Relaxed surfaces of HfZrCN (P4/mmm)

Miller indices refer to the conventional cell with roughly a = 3.3 Å, c = 4.6 Å. A slab's termination, or an adsorbate's site, needn't be the most stable one. Unless it was free, the lattice is the bulk crystal's, which may come from another functional.

A (110) slab (4 C, 4 Hf, 4 N and 4 Zr atoms), relaxed in RPBE:
16
Lattice="4.6488 0 0 0 4.6504 0 0 0 21.9757" pbc="T T F"
C 0 0 7.452
N 2.324 2.325 7.527
Zr 2.324 0 7.608
Hf 0 2.325 7.607
N 2.324 0 9.756
C 0 2.325 9.781
Hf 0 0 9.861
Zr 2.324 2.325 9.876
Zr 2.324 0 12.1
Hf 0 2.325 12.115
C 0 0 12.195
N 2.324 2.325 12.22
Hf 0 0 14.368
N 2.324 0 14.449
Zr 2.324 2.325 14.368
C 0 2.325 14.524

A (110) slab with CO added as an adsorbate (9 C, 8 Hf, 8 N, 1 O and 8 Zr atoms), relaxed in RPBE with the first 16 atoms held:
34
Lattice="4.6488 4.6504 0 -4.6488 4.6504 0 0 0 21.9757" pbc="T T F"
C 0 0 6.202
C 0 4.65 6.202
N -2.324 2.325 6.277
N 2.324 2.325 6.277
Hf 0 2.325 6.357
Zr -2.324 4.65 6.358
Zr 2.324 4.65 6.358
Hf 0 6.976 6.357
C 0 2.325 8.531
N -2.324 4.65 8.506
N 2.324 4.65 8.506
C 0 6.976 8.531
Hf 0 0 8.611
Zr -2.324 2.325 8.626
Zr 2.324 2.325 8.626
Hf 0 4.65 8.611
C 0 0 10.921
Hf 0 2.308 10.878
Zr -2.339 4.65 10.865
C 0 4.65 10.935
Zr 2.339 4.65 10.864
Hf 0 6.992 10.877
N -2.325 2.325 10.977
N 2.324 2.325 10.977
Zr -2.324 2.326 13.123
Hf 0.001 4.651 13.111
Zr -2.324 6.975 13.123
N -2.304 4.651 13.194
N 2.305 4.65 13.194
Hf 4.647 4.651 13.187
C 0 2.341 13.268
C 0 6.96 13.268
C -4.632 4.65 15.56
O -4.617 4.65 16.711

A (110) slab with CO added as an adsorbate (9 C, 8 Hf, 8 N, 1 O and 8 Zr atoms), relaxed in RPBE with the first 16 atoms held:
34
Lattice="4.6488 4.6504 0 -4.6488 4.6504 0 0 0 21.9757" pbc="T T F"
C 0 0 6.202
C 0 4.65 6.202
N -2.324 2.325 6.277
N 2.324 2.325 6.277
Hf 0 2.325 6.357
Zr -2.324 4.65 6.358
Zr 2.324 4.65 6.358
Hf 0 6.976 6.357
C 0 2.325 8.531
N -2.324 4.65 8.506
N 2.324 4.65 8.506
C 0 6.976 8.531
Hf 0 0 8.611
Zr -2.324 2.325 8.626
Zr 2.324 2.325 8.626
Hf 0 4.65 8.611
Hf -0.016 6.978 10.849
Hf 0.011 2.303 10.901
C -0.001 4.649 10.934
Zr 2.334 4.63 10.853
C 4.647 4.65 10.94
Zr -2.331 4.659 10.872
N -2.318 2.324 10.972
N -2.324 6.974 10.992
Hf 0.014 4.693 13.096
Zr 2.274 6.981 13.104
N -2.273 4.617 13.165
N 2.317 4.656 13.176
Hf -0.046 9.244 13.186
C -0.009 2.367 13.252
Zr -2.259 6.968 13.255
C 0.007 6.971 13.276
C 0.386 1.707 14.501
O 1.346 2.209 15.24
